Relaxed structures: Fm-3m Pt(100) on Fm-3m Fe3Al(110)

6 cells of Pt(100) on 2 of Fe3Al(110), with [011] along [001]; the film is strained by +3.4% and −2.5% in the plane and −0.8% along its normal. The learned potential PET-MAD placed the film on the substrate, for up to three pairs of terminations. DFT then relaxed up to 6 Å on each side of the interface, with the rest of the substrate held and the rest of the film rigid, and the same atoms of each slab alone.

The interface (Al12Fe36Pt36), relaxed in r2SCAN+rVV10:
84
Lattice="0 5.7546 0 -8.1382 0 0 0 0 35.84" pbc="T T F"
Al -6.104 0 6.884
Al -2.035 0 6.884
Fe -4.069 1.439 6.884
Fe 0 1.439 6.884
Fe -6.104 2.877 6.884
Fe -2.035 2.877 6.884
Fe -4.069 4.316 6.884
Fe 0 4.316 6.884
Fe -4.069 0 8.918
Fe 0 0 8.918
Fe -6.104 1.439 8.918
Fe -2.035 1.439 8.918
Al -4.069 2.877 8.918
Al 0 2.877 8.918
Fe -6.104 4.316 8.918
Fe -2.035 4.316 8.918
Al -6.104 0 10.953
Al -2.035 0 10.953
Fe -4.069 1.439 10.953
Fe 0 1.439 10.953
Fe -6.104 2.877 10.953
Fe -2.035 2.877 10.953
Fe -4.069 4.316 10.953
Fe 0 4.316 10.953
Al 0 2.877 12.944
Fe 0 5.754 12.947
Fe -6.098 1.449 12.99
Fe -2.04 1.449 12.99
Al -4.069 2.877 13.047
Fe -6.097 4.304 12.99
Fe -2.04 4.304 12.99
Fe -4.069 5.754 13.024
Fe -8.137 1.424 14.914
Fe -8.137 4.327 14.914
Al -6.09 5.753 15.015
Al -2.046 5.753 15.015
Fe -4.068 1.463 15.11
Fe -6.106 2.876 15.057
Fe -2.029 2.876 15.057
Fe -4.068 4.289 15.11
Fe -8.136 5.753 16.816
Al -8.137 2.876 16.903
Fe -4.067 5.753 17.021
Fe -6.111 1.381 17.142
Fe -2.025 1.381 17.143
Fe -6.11 4.37 17.142
Fe -2.025 4.37 17.143
Al -4.068 2.875 17.187
Pt -8.136 1.424 18.905
Pt -8.137 4.327 18.904
Pt -5.549 2.873 19.202
Pt -2.586 2.874 19.202
Pt -5.491 5.751 19.218
Pt -2.644 5.751 19.218
Pt -4.067 1.44 21.197
Pt -4.067 4.304 21.197
Pt -6.79 1.43 21.275
Pt -1.345 1.43 21.275
Pt -6.79 4.313 21.275
Pt -1.345 4.313 21.275
Pt -8.137 2.871 23.203
Pt -5.412 2.872 23.203
Pt -2.723 2.872 23.203
Pt -8.137 5.748 23.208
Pt -5.413 5.749 23.2
Pt -2.722 5.749 23.2
Pt -6.78 1.433 25.137
Pt -4.067 1.433 25.137
Pt -1.355 1.433 25.137
Pt -6.78 4.31 25.137
Pt -4.067 4.31 25.137
Pt -1.355 4.31 25.137
Pt -8.136 2.872 27.08
Pt -5.423 2.872 27.08
Pt -2.71 2.872 27.08
Pt -8.136 5.749 27.08
Pt -5.423 5.749 27.08
Pt -2.71 5.749 27.08
Pt -6.778 1.435 28.976
Pt -4.065 1.435 28.976
Pt -1.352 1.435 28.976
Pt -6.778 4.312 28.976
Pt -4.065 4.312 28.976
Pt -1.352 4.312 28.976

The strained slab of Fm-3m Pt(100) alone (Pt36), relaxed in r2SCAN+rVV10:
36
Lattice="0 5.7546 0 -8.1382 0 0 0 0 23.04" pbc="T T F"
Pt -5.425 2.87 6.712
Pt -2.713 2.869 6.712
Pt 0 2.869 6.712
Pt -5.425 5.745 6.712
Pt -2.713 5.745 6.712
Pt 0 5.744 6.712
Pt -6.782 1.43 8.615
Pt -4.069 1.43 8.616
Pt -1.356 1.429 8.616
Pt -6.782 4.307 8.617
Pt -4.069 4.307 8.617
Pt -1.356 4.306 8.617
Pt -5.426 2.868 10.549
Pt -2.713 2.867 10.549
Pt 0 2.867 10.549
Pt -5.426 5.746 10.549
Pt -2.713 5.745 10.549
Pt 0 5.744 10.549
Pt -6.782 1.428 12.489
Pt -4.069 1.428 12.489
Pt -1.356 1.428 12.489
Pt -6.782 4.306 12.489
Pt -4.069 4.306 12.489
Pt -1.356 4.306 12.489
Pt -8.137 2.868 14.432
Pt -5.425 2.868 14.432
Pt -2.712 2.868 14.432
Pt -8.137 5.745 14.432
Pt -5.425 5.745 14.432
Pt -2.712 5.745 14.432
Pt -6.779 1.431 16.328
Pt -4.067 1.431 16.328
Pt -1.354 1.431 16.328
Pt -6.779 4.308 16.328
Pt -4.067 4.308 16.328
Pt -1.354 4.308 16.328
